Relaxed structures from a DFT study of the reaction N-SiCl3* + N2H4 → N-SiCl2(NHNH2)* + HCl (co-reactant's ligand exchange; following N-H* + SiCl4 → N-SiCl3* + HCl; the grafted Si is bonded to one NH of the surface) on β-Si3N4(0001) with 6.0 NH2 and 6.0 NH per nm²

They can include metastable forms and reference structures, such as a clean host or a free molecule. Learned potentials proposed many of the starting structures, and made any amorphous part.

A slab (Cl3H48N71Si46), relaxed in r2SCAN+rVV10 with the first 60 atoms held:
168
Lattice="13.1581 0 0 -6.5791 11.3953 0 0 0 25" pbc="T T F"
H 10.907 0.976 6
H 6.859 1.361 6
H 1.971 1.461 6
H 4.328 4.775 6
H 0.28 5.159 6
H 8.55 5.26 6
H -2.251 8.573 6
H 6.859 8.958 6
H 1.971 9.058 6
H 4.546 1.866 6.36
H -0.657 2.727 6.36
H 9.268 3.005 6.359
H -2.033 5.664 6.36
H 5.922 6.525 6.36
H 2.69 6.803 6.359
H 4.546 9.463 6.36
H -0.657 10.323 6.36
H -3.89 10.602 6.359
N 8.772 0 7.197
Si 10.487 0.212 7.197
Si 7.731 1.378 7.197
Si 1.52 2.207 7.197
N -0.203 2.392 7.197
N 4.609 2.426 7.197
N 8.752 2.779 7.197
N 2.193 3.798 7.197
Si 3.908 4.011 7.197
Si 1.152 5.177 7.197
Si 8.099 6.006 7.197
N -1.97 6.225 7.197
N 6.376 6.19 7.197
N 2.173 6.577 7.197
N -4.386 7.597 7.197
Si -2.672 7.809 7.197
Si 7.731 8.975 7.197
Si 1.52 9.804 7.197
N -0.203 9.989 7.197
N 4.609 10.023 7.197
N -4.406 10.375 7.197
N 4.386 0 8.649
N 10.985 1.02 8.649
N 1.97 1.372 8.649
N 6.782 1.406 8.649
Si 5.059 1.591 8.649
Si -1.152 2.42 8.649
Si 9.251 3.586 8.649
N -2.193 3.798 8.649
N 4.406 4.818 8.649
N 0.203 5.205 8.649
N 8.549 5.171 8.649
Si -1.52 5.39 8.649
Si 5.427 6.218 8.649
Si 2.672 7.384 8.649
N 4.386 7.597 8.649
N -2.173 8.617 8.649
N 1.97 8.969 8.649
N 6.782 9.003 8.649
Si 5.059 9.188 8.649
Si -1.152 10.017 8.649
Si -3.908 11.183 8.649
Si 10.488 0.199 10.102
Si 7.738 1.389 10.102
Si 1.508 2.207 10.104
N -0.218 2.394 10.097
N 4.614 2.412 10.095
N 8.761 2.79 10.093
N 2.192 3.8 10.134
Si 3.914 3.997 10.101
Si 1.156 5.188 10.101
Si 8.088 6.006 10.102
N -1.962 6.21 10.097
N 6.362 6.187 10.094
N 2.18 6.589 10.086
N -4.385 7.597 10.13
Si -2.663 7.798 10.105
Si 7.739 8.987 10.103
Si 1.502 9.802 10.109
N -0.221 9.986 10.097
N 4.616 10.009 10.096
N -4.4 10.39 10.095
N 2.19 11.391 10.126
Si 2.676 7.407 11.531
N 4.384 -0.001 11.646
N 10.98 1.001 11.555
N 1.953 1.379 11.558
N 6.795 1.424 11.551
Si 5.079 1.583 11.554
Si -1.172 2.402 11.551
Si 9.241 3.597 11.557
N 4.411 4.799 11.559
N 0.213 5.222 11.559
N 8.531 5.173 11.556
Si -1.51 5.383 11.559
Si 5.422 6.204 11.555
N 4.391 7.596 11.645
N -2.164 8.595 11.562
N 1.94 8.967 11.574
N 6.798 9.015 11.557
Si 5.081 9.186 11.556
Si -1.163 10.005 11.562
Si -3.913 11.198 11.558
N 10.962 3.795 11.651
N -0.157 2.403 12.926
N 4.56 2.447 12.936
N 8.748 2.723 12.937
N -2.022 6.242 12.947
N 6.419 6.215 12.942
N 2.219 6.487 12.903
N -0.164 10.029 12.945
N 4.562 10.052 12.935
N -4.407 10.325 12.941
Si 10.47 0.228 13.025
Si 7.711 1.364 13.027
Si 1.535 2.195 13.029
Si 3.897 4.01 13.015
Si 1.153 5.144 13.012
Si 8.117 6.006 13.02
Si -2.679 7.826 13.03
Si 7.725 8.96 13.025
Si 1.527 9.822 13.045
N 8.767 0.003 13.164
N 2.191 3.785 13.184
N -4.386 7.595 13.179
H 3.049 6.33 13.475
H 4.175 1.809 13.63
H 9.488 2.699 13.636
H -2.487 5.614 13.605
H 6.096 6.916 13.611
H -3.652 10.281 13.626
H -0.516 10.696 13.631
H -0.636 2.8 13.723
H 4.231 9.424 13.662
H 1.9 7.878 14.026
N 10.923 1.098 14.449
N 6.706 1.294 14.412
N 2.074 1.381 14.445
N 4.332 4.927 14.432
N 8.683 5.174 14.425
N -2.243 8.723 14.434
N 1.974 8.836 14.403
N 6.725 8.87 14.426
H 5.321 5.126 14.523
N 0.299 5.323 14.512
H -0.547 5.882 14.451
H 1.793 0.426 14.606
H 6.062 2.046 14.597
H 8.362 4.229 14.577
H -1.267 8.922 14.6
H 6.064 9.606 14.622
H 11.906 1.086 14.683
H 0.121 4.491 15.057
H 10.38 0.792 15.252
H 7.126 0.916 15.251
H 2.104 1.922 15.297
H 3.97 4.52 15.288
H 8.651 5.715 15.278
H -2.695 8.426 15.288
H 7.185 8.566 15.272
H 3.191 6.598 15.404
H 1.574 6.377 15.521
N 2.388 6.828 15.998
Si 2.162 8.806 16.092
Cl 1.993 10.932 16.514
Cl 4.13 8.794 16.925
N 2.601 6.043 17.198
Cl 0.489 8.385 17.332
H 3.366 6.511 17.682
H 1.778 6.218 17.771

A slab (Cl3H48N71Si46), relaxed in r2SCAN+rVV10 with the first 60 atoms held:
168
Lattice="13.1581 0 0 -6.5791 11.3953 0 0 0 25" pbc="T T F"
H 10.907 0.976 6
H 6.859 1.361 6
H 1.971 1.461 6
H 4.328 4.775 6
H 0.28 5.159 6
H 8.55 5.26 6
H -2.251 8.573 6
H 6.859 8.958 6
H 1.971 9.058 6
H 4.546 1.866 6.36
H -0.657 2.727 6.36
H 9.268 3.005 6.359
H -2.033 5.664 6.36
H 5.922 6.525 6.36
H 2.69 6.803 6.359
H 4.546 9.463 6.36
H -0.657 10.323 6.36
H -3.89 10.602 6.359
N 8.772 0 7.197
Si 10.487 0.212 7.197
Si 7.731 1.378 7.197
Si 1.52 2.207 7.197
N -0.203 2.392 7.197
N 4.609 2.426 7.197
N 8.752 2.779 7.197
N 2.193 3.798 7.197
Si 3.908 4.011 7.197
Si 1.152 5.177 7.197
Si 8.099 6.006 7.197
N -1.97 6.225 7.197
N 6.376 6.19 7.197
N 2.173 6.577 7.197
N -4.386 7.597 7.197
Si -2.672 7.809 7.197
Si 7.731 8.975 7.197
Si 1.52 9.804 7.197
N -0.203 9.989 7.197
N 4.609 10.023 7.197
N -4.406 10.375 7.197
N 4.386 0 8.649
N 10.985 1.02 8.649
N 1.97 1.372 8.649
N 6.782 1.406 8.649
Si 5.059 1.591 8.649
Si -1.152 2.42 8.649
Si 9.251 3.586 8.649
N -2.193 3.798 8.649
N 4.406 4.818 8.649
N 0.203 5.205 8.649
N 8.549 5.171 8.649
Si -1.52 5.39 8.649
Si 5.427 6.218 8.649
Si 2.672 7.384 8.649
N 4.386 7.597 8.649
N -2.173 8.617 8.649
N 1.97 8.969 8.649
N 6.782 9.003 8.649
Si 5.059 9.188 8.649
Si -1.152 10.017 8.649
Si -3.908 11.183 8.649
Si 10.489 0.201 10.097
Si 7.734 1.386 10.102
Si 1.507 2.209 10.102
N -0.217 2.392 10.093
N 4.614 2.411 10.092
N 8.761 2.788 10.099
N 2.194 3.799 10.128
Si 3.915 3.998 10.104
Si 1.161 5.189 10.101
Si 8.086 6.01 10.101
N -1.961 6.216 10.092
N 6.36 6.189 10.095
N 2.184 6.592 10.095
N -4.387 7.6 10.129
Si -2.666 7.8 10.103
Si 7.737 8.988 10.104
Si 1.505 9.801 10.106
N -0.22 9.988 10.098
N 4.616 10.009 10.098
N -4.402 10.39 10.095
N 2.19 11.392 10.125
N 10.982 1.012 11.543
Si 9.262 3.612 11.544
Si -1.496 5.392 11.549
N 1.947 1.378 11.556
N 6.786 1.415 11.557
Si 5.065 1.584 11.552
Si -1.16 2.411 11.555
N -2.181 3.807 11.635
N 4.416 4.792 11.559
N 0.221 5.224 11.553
N 8.546 5.186 11.556
Si 5.414 6.201 11.558
Si 2.67 7.398 11.557
N -2.169 8.6 11.559
N 1.946 8.972 11.57
N 6.797 9.016 11.56
Si 5.079 9.186 11.561
Si -1.17 10.008 11.557
Si -3.921 11.2 11.557
N -2.202 11.393 11.645
N 4.389 7.598 11.656
N -0.164 2.412 12.941
N 4.549 2.435 12.941
N 8.767 2.736 12.92
N 6.427 6.214 12.935
N -2.016 6.256 12.929
N 2.189 6.512 12.94
N -0.164 10.031 12.939
N 4.572 10.068 12.941
N -4.413 10.325 12.941
Si 10.468 0.237 13.002
Si 7.724 1.393 13.013
Si 1.53 2.208 13.024
Si 3.898 4.019 13.032
Si 1.139 5.154 13.022
Si 8.119 6.019 13.014
Si -2.675 7.829 13.028
Si 7.721 8.961 13.03
Si 1.528 9.827 13.025
N 8.761 0.02 13.126
N 2.191 3.796 13.174
N -4.378 7.601 13.182
H 4.073 1.809 13.593
H -0.504 3.067 13.644
H 2.969 6.414 13.594
H 6.089 6.894 13.615
H -3.665 10.302 13.632
H -2.315 5.617 13.658
H 4.232 9.441 13.665
H -0.562 10.603 13.677
H 9.072 3.198 13.767
H 1.891 7.937 14.182
N 2.105 1.384 14.427
H 5.946 1.99 14.387
N 4.345 4.893 14.426
N 0.126 5.089 14.42
N -2.232 8.71 14.443
N 1.985 8.926 14.437
N 6.729 8.864 14.434
N 10.929 0.92 14.53
N 6.788 1.427 14.476
N 8.6 5.162 14.458
H 1.791 0.441 14.598
H 5.28 5.224 14.588
H -0.461 5.902 14.556
H 6.062 9.588 14.649
H 11.931 0.924 14.683
H 10.604 1.863 14.708
H -1.253 8.836 14.657
H 7.928 4.485 14.796
H 3.752 4.945 15.238
H 8.834 5.783 15.222
H 7.301 1.757 15.289
H 2.113 1.935 15.274
H 0.672 4.956 15.264
H -2.744 8.465 15.279
H 7.174 8.521 15.273
H 1.255 11.284 15.476
H 2.897 11.356 15.478
N 2.08 11.012 16.02
Si 2.154 9.064 16.131
Cl 2.293 6.898 16.481
Cl 4.052 9.352 17.044
N 8.63 0.453 17.203
Cl 0.406 9.187 17.334
H 9.524 0.287 17.66
H 7.93 0.03 17.81

A slab (Cl3H48N71Si46), relaxed in r2SCAN+rVV10 with the first 60 atoms held:
168
Lattice="13.1581 0 0 -6.5791 11.3953 0 0 0 25" pbc="T T F"
H 10.907 0.976 6
H 6.859 1.361 6
H 1.971 1.461 6
H 4.328 4.775 6
H 0.28 5.159 6
H 8.55 5.26 6
H -2.251 8.573 6
H 6.859 8.958 6
H 1.971 9.058 6
H 4.546 1.866 6.36
H -0.657 2.727 6.36
H 9.268 3.005 6.359
H -2.033 5.664 6.36
H 5.922 6.525 6.36
H 2.69 6.803 6.359
H 4.546 9.463 6.36
H -0.657 10.323 6.36
H -3.89 10.602 6.359
N 8.772 0 7.197
Si 10.487 0.212 7.197
Si 7.731 1.378 7.197
Si 1.52 2.207 7.197
N -0.203 2.392 7.197
N 4.609 2.426 7.197
N 8.752 2.779 7.197
N 2.193 3.798 7.197
Si 3.908 4.011 7.197
Si 1.152 5.177 7.197
Si 8.099 6.006 7.197
N -1.97 6.225 7.197
N 6.376 6.19 7.197
N 2.173 6.577 7.197
N -4.386 7.597 7.197
Si -2.672 7.809 7.197
Si 7.731 8.975 7.197
Si 1.52 9.804 7.197
N -0.203 9.989 7.197
N 4.609 10.023 7.197
N -4.406 10.375 7.197
N 4.386 0 8.649
N 10.985 1.02 8.649
N 1.97 1.372 8.649
N 6.782 1.406 8.649
Si 5.059 1.591 8.649
Si -1.152 2.42 8.649
Si 9.251 3.586 8.649
N -2.193 3.798 8.649
N 4.406 4.818 8.649
N 0.203 5.205 8.649
N 8.549 5.171 8.649
Si -1.52 5.39 8.649
Si 5.427 6.218 8.649
Si 2.672 7.384 8.649
N 4.386 7.597 8.649
N -2.173 8.617 8.649
N 1.97 8.969 8.649
N 6.782 9.003 8.649
Si 5.059 9.188 8.649
Si -1.152 10.017 8.649
Si -3.908 11.183 8.649
Si 10.492 0.201 10.103
Si 7.738 1.39 10.104
Si 1.505 2.207 10.102
N -0.22 2.391 10.095
N 4.619 2.414 10.096
N 8.761 2.79 10.094
N 2.191 3.799 10.13
Si 3.913 3.998 10.101
Si 1.157 5.188 10.102
Si 8.088 6.007 10.103
N -1.962 6.212 10.095
N 6.362 6.19 10.092
N 2.182 6.59 10.094
N -4.385 7.598 10.128
Si -2.665 7.799 10.104
Si 7.739 8.987 10.102
Si 1.503 9.803 10.102
N -0.22 9.988 10.096
N 4.614 10.009 10.096
N -4.399 10.39 10.095
N 2.192 11.392 10.137
Si 2.677 7.397 11.547
N 4.384 0.003 11.648
N 10.985 1.004 11.557
N 1.954 1.379 11.555
N 6.799 1.418 11.559
Si 5.079 1.587 11.557
Si -1.164 2.409 11.557
Si 9.246 3.602 11.556
N -2.192 3.799 11.648
N 4.407 4.805 11.553
N 0.215 5.228 11.557
N 8.534 5.175 11.555
Si -1.509 5.388 11.559
Si 5.421 6.204 11.553
N -2.168 8.6 11.558
N 1.944 8.966 11.563
N 6.795 9.017 11.555
Si 5.08 9.188 11.555
Si -1.169 10.007 11.557
Si -3.914 11.2 11.557
N 4.39 7.599 11.651
N -0.152 2.427 12.933
N 4.571 2.456 12.938
N 8.754 2.726 12.936
N 6.424 6.21 12.931
N -2.022 6.253 12.939
N 2.202 6.512 12.947
N -0.162 10.033 12.94
N 4.559 10.062 12.931
N -4.41 10.326 12.938
Si 10.476 0.24 13.029
Si 7.718 1.373 13.032
Si 1.541 2.21 13.019
Si 3.906 4.023 13.018
Si 1.14 5.152 13.018
Si 8.119 6.005 13.022
Si -2.687 7.827 13.025
Si 7.722 8.961 13.023
Si 1.525 9.826 13.009
N 8.769 0 13.213
N 2.198 3.801 13.176
N 8.767 7.598 13.171
H 3.016 6.349 13.548
H 4.172 1.825 13.631
H 9.499 2.7 13.631
H -0.495 3.095 13.622
H -2.436 5.625 13.628
H 6.078 6.872 13.621
H -3.657 10.284 13.624
H -0.51 10.704 13.624
H 4.275 9.432 13.674
H 1.9 7.841 14.059
N 10.919 1.157 14.418
N 6.719 1.31 14.431
N 2.103 1.385 14.428
N 4.318 4.942 14.422
N 0.14 5.099 14.421
N 8.673 5.187 14.439
N -2.258 8.73 14.431
N 1.969 8.835 14.375
N 6.726 8.906 14.434
H 11.898 1.366 14.548
H -0.532 5.844 14.536
H 1.794 0.436 14.575
H 6.074 2.067 14.599
H 8.333 4.245 14.572
H 5.286 5.128 14.642
H -1.285 8.936 14.601
H 6.141 9.711 14.61
H 10.489 0.85 15.278
H 7.173 1.004 15.28
H 2.058 1.926 15.28
H 3.812 4.674 15.255
H 0.646 4.937 15.28
H 8.513 5.736 15.275
H -2.729 8.444 15.278
H 7.211 8.622 15.282
H 5.592 7.271 15.697
Si 2.086 9.008 16.017
N 5.854 6.729 16.517
Cl 3.836 9.889 16.66
Cl 2.056 7.154 16.901
Cl 0.588 10.119 16.863
H 5.018 6.651 17.091
N 6.872 7.494 17.185
H 7.392 6.854 17.772
H 6.467 8.201 17.793

A slab (Cl3H48N71Si46), relaxed in r2SCAN+rVV10 with the first 60 atoms held:
168
Lattice="13.1581 0 0 -6.5791 11.3953 0 0 0 25" pbc="T T F"
H 10.907 0.976 6
H 6.859 1.361 6
H 1.971 1.461 6
H 4.328 4.775 6
H 0.28 5.159 6
H 8.55 5.26 6
H -2.251 8.573 6
H 6.859 8.958 6
H 1.971 9.058 6
H 4.546 1.866 6.36
H -0.657 2.727 6.36
H 9.268 3.005 6.359
H -2.033 5.664 6.36
H 5.922 6.525 6.36
H 2.69 6.803 6.359
H 4.546 9.463 6.36
H -0.657 10.323 6.36
H -3.89 10.602 6.359
N 8.772 0 7.197
Si 10.487 0.212 7.197
Si 7.731 1.378 7.197
Si 1.52 2.207 7.197
N -0.203 2.392 7.197
N 4.609 2.426 7.197
N 8.752 2.779 7.197
N 2.193 3.798 7.197
Si 3.908 4.011 7.197
Si 1.152 5.177 7.197
Si 8.099 6.006 7.197
N -1.97 6.225 7.197
N 6.376 6.19 7.197
N 2.173 6.577 7.197
N -4.386 7.597 7.197
Si -2.672 7.809 7.197
Si 7.731 8.975 7.197
Si 1.52 9.804 7.197
N -0.203 9.989 7.197
N 4.609 10.023 7.197
N -4.406 10.375 7.197
N 4.386 0 8.649
N 10.985 1.02 8.649
N 1.97 1.372 8.649
N 6.782 1.406 8.649
Si 5.059 1.591 8.649
Si -1.152 2.42 8.649
Si 9.251 3.586 8.649
N -2.193 3.798 8.649
N 4.406 4.818 8.649
N 0.203 5.205 8.649
N 8.549 5.171 8.649
Si -1.52 5.39 8.649
Si 5.427 6.218 8.649
Si 2.672 7.384 8.649
N 4.386 7.597 8.649
N -2.173 8.617 8.649
N 1.97 8.969 8.649
N 6.782 9.003 8.649
Si 5.059 9.188 8.649
Si -1.152 10.017 8.649
Si -3.908 11.183 8.649
Si 10.492 0.202 10.103
Si 7.738 1.39 10.104
Si 1.505 2.207 10.102
N -0.22 2.391 10.095
N 4.619 2.414 10.096
N 8.761 2.79 10.094
N 2.192 3.799 10.129
Si 3.913 3.998 10.101
Si 1.157 5.188 10.102
Si 8.088 6.007 10.103
N -1.961 6.213 10.095
N 6.362 6.19 10.092
N 2.182 6.589 10.094
N -4.386 7.598 10.128
Si -2.665 7.799 10.104
Si 7.739 8.988 10.102
Si 1.503 9.803 10.102
N -0.22 9.988 10.097
N 4.614 10.009 10.095
N -4.399 10.39 10.095
N 2.192 11.392 10.137
Si 2.676 7.397 11.547
N 4.384 0.002 11.647
N 10.985 1.004 11.557
N 1.954 1.379 11.555
N 6.798 1.418 11.559
Si 5.078 1.587 11.557
Si -1.164 2.409 11.557
Si 9.247 3.602 11.556
N -2.192 3.8 11.647
N 4.407 4.804 11.553
N 0.215 5.229 11.557
N 8.534 5.174 11.555
Si -1.509 5.389 11.559
Si 5.421 6.205 11.553
N -2.167 8.599 11.559
N 1.944 8.966 11.563
N 6.795 9.018 11.556
Si 5.08 9.188 11.555
Si -1.169 10.007 11.557
Si -3.914 11.2 11.557
N 4.39 7.599 11.651
N -0.152 2.427 12.933
N 4.57 2.455 12.938
N 8.755 2.724 12.935
N 6.424 6.213 12.931
N -2.022 6.253 12.939
N 2.202 6.511 12.946
N -0.163 10.033 12.939
N 4.556 10.06 12.93
N -4.409 10.326 12.938
Si 10.475 0.24 13.028
Si 7.717 1.373 13.032
Si 1.541 2.21 13.02
Si 3.905 4.022 13.018
Si 1.14 5.152 13.018
Si 8.119 6.005 13.023
Si -2.687 7.827 13.026
Si 7.722 8.962 13.024
Si 1.524 9.826 13.009
N 8.769 0 13.212
N 2.198 3.801 13.176
N 8.767 7.598 13.173
H 3.016 6.351 13.55
H 4.168 1.824 13.63
H 9.501 2.696 13.629
H -0.495 3.097 13.621
H -2.436 5.625 13.628
H 6.082 6.883 13.614
H -3.655 10.283 13.624
H -0.51 10.705 13.624
H 4.266 9.43 13.67
H 1.897 7.842 14.063
N 10.919 1.156 14.417
N 6.718 1.312 14.43
N 2.103 1.385 14.428
N 4.323 4.941 14.421
N 0.141 5.099 14.421
N 8.671 5.183 14.437
N -2.257 8.73 14.431
N 1.967 8.835 14.377
N 6.722 8.908 14.431
H 11.898 1.366 14.545
H -0.532 5.844 14.538
H 1.796 0.434 14.572
H 6.07 2.068 14.592
H 8.338 4.237 14.563
H 5.296 5.121 14.628
H -1.284 8.938 14.601
H 6.126 9.708 14.595
H 10.492 0.848 15.279
H 7.171 1.013 15.281
H 2.055 1.923 15.281
H 3.83 4.663 15.259
H 0.646 4.934 15.281
H 8.509 5.723 15.279
H -2.727 8.445 15.279
H 7.196 8.637 15.289
H 5.594 7.249 15.675
Si 2.079 9.013 16.018
N 5.825 6.76 16.536
Cl 3.833 9.886 16.662
Cl 2.034 7.163 16.91
Cl 0.584 10.136 16.855
H 4.955 6.667 17.055
N 6.754 7.608 17.232
H 6.27 8.327 17.765
H 7.256 7.029 17.892

A slab (Cl2H47N71Si46), relaxed in r2SCAN+rVV10 with the first 60 atoms held:
166
Lattice="13.1581 0 0 -6.5791 11.3953 0 0 0 25" pbc="T T F"
H 10.907 0.976 6
H 6.859 1.361 6
H 1.971 1.461 6
H 4.328 4.775 6
H 0.28 5.159 6
H 8.55 5.26 6
H -2.251 8.573 6
H 6.859 8.958 6
H 1.971 9.058 6
H 4.546 1.866 6.36
H -0.657 2.727 6.36
H 9.268 3.005 6.359
H -2.033 5.664 6.36
H 5.922 6.525 6.36
H 2.69 6.803 6.359
H 4.546 9.463 6.36
H -0.657 10.323 6.36
H -3.89 10.602 6.359
N 8.772 0 7.197
Si 10.487 0.212 7.197
Si 7.731 1.378 7.197
Si 1.52 2.207 7.197
N -0.203 2.392 7.197
N 4.609 2.426 7.197
N 8.752 2.779 7.197
N 2.193 3.798 7.197
Si 3.908 4.011 7.197
Si 1.152 5.177 7.197
Si 8.099 6.006 7.197
N -1.97 6.225 7.197
N 6.376 6.19 7.197
N 2.173 6.577 7.197
N -4.386 7.597 7.197
Si -2.672 7.809 7.197
Si 7.731 8.975 7.197
Si 1.52 9.804 7.197
N -0.203 9.989 7.197
N 4.609 10.023 7.197
N -4.406 10.375 7.197
N 4.386 0 8.649
N 10.985 1.02 8.649
N 1.97 1.372 8.649
N 6.782 1.406 8.649
Si 5.059 1.591 8.649
Si -1.152 2.42 8.649
Si 9.251 3.586 8.649
N -2.193 3.798 8.649
N 4.406 4.818 8.649
N 0.203 5.205 8.649
N 8.549 5.171 8.649
Si -1.52 5.39 8.649
Si 5.427 6.218 8.649
Si 2.672 7.384 8.649
N 4.386 7.597 8.649
N -2.173 8.617 8.649
N 1.97 8.969 8.649
N 6.782 9.003 8.649
Si 5.059 9.188 8.649
Si -1.152 10.017 8.649
Si -3.908 11.183 8.649
Si 10.493 0.201 10.103
Si 7.738 1.389 10.103
Si 1.506 2.208 10.102
N -0.219 2.392 10.095
N 4.617 2.413 10.096
N 8.761 2.791 10.094
N 2.193 3.799 10.13
Si 3.914 3.998 10.102
Si 1.158 5.189 10.102
Si 8.086 6.007 10.102
N -1.961 6.213 10.094
N 6.361 6.19 10.094
N 2.182 6.59 10.094
N -4.387 7.597 10.129
Si -2.666 7.798 10.103
Si 7.738 8.987 10.102
Si 1.505 9.803 10.104
N -0.219 9.989 10.095
N 4.615 10.01 10.096
N -4.4 10.39 10.094
N 2.193 11.393 10.135
N 4.382 0.002 11.648
N 10.989 1.004 11.557
N 1.953 1.378 11.556
N 6.794 1.418 11.557
Si 5.075 1.586 11.557
Si -1.163 2.41 11.557
Si 9.248 3.602 11.555
N -2.191 3.801 11.648
N 4.412 4.8 11.556
N 0.217 5.224 11.557
N 8.532 5.174 11.554
Si -1.504 5.389 11.558
Si 5.42 6.204 11.556
Si 2.674 7.398 11.552
N 4.39 7.597 11.65
N -2.172 8.602 11.555
N 1.947 8.969 11.564
N 6.795 9.016 11.555
Si 5.077 9.185 11.556
Si -1.169 10.007 11.553
Si -3.916 11.199 11.556
N -0.154 2.428 12.937
N 4.574 2.452 12.943
N 8.757 2.723 12.935
N 6.425 6.215 12.938
N -2.014 6.258 12.937
N 2.201 6.51 12.943
N -0.162 10.025 12.929
N 4.561 10.056 12.935
N -4.412 10.326 12.938
Si 10.476 0.235 13.025
Si 7.721 1.366 13.02
Si 1.54 2.209 13.02
Si 3.903 4.02 13.02
Si 1.144 5.155 13.02
Si 8.121 6.008 13.018
Si -2.68 7.83 13.024
Si 7.722 8.96 13.02
Si 1.525 9.821 13.017
N 8.77 0 13.19
N 2.198 3.798 13.18
N -4.387 7.598 13.176
H 4.173 1.822 13.636
H 9.513 2.673 13.618
H -0.493 3.103 13.622
H -2.418 5.627 13.628
H 3.003 6.376 13.565
H 6.086 6.897 13.616
H -3.655 10.279 13.62
H 4.239 9.424 13.662
H -0.533 10.635 13.652
H 1.885 7.884 14.17
N 10.911 1.149 14.421
N 2.099 1.378 14.431
N 4.331 4.939 14.418
N 0.146 5.102 14.426
N 8.685 5.177 14.423
N -2.271 8.729 14.436
N 1.971 8.881 14.408
N 6.723 8.884 14.427
N 6.744 1.331 14.454
H 11.892 1.361 14.538
H -0.506 5.866 14.542
H 1.774 0.43 14.56
H 6.141 2.133 14.587
H 8.385 4.223 14.561
H 5.304 5.161 14.57
H 6.084 9.642 14.615
H -1.311 8.93 14.681
H 10.517 0.784 15.278
H 7.326 1.166 15.268
H 2.008 1.915 15.282
H 3.859 4.687 15.274
H 0.668 4.959 15.281
H 8.646 5.71 15.28
H -2.784 8.439 15.258
H 7.195 8.592 15.271
H -0.701 11.107 15.933
Si 2.078 9.206 16.04
N -0.304 10.271 16.354
N 1.083 10.475 16.587
Cl 3.95 9.812 16.694
Cl 1.713 7.422 17.027
H -0.788 10.046 17.215
H 1.329 11.031 17.397
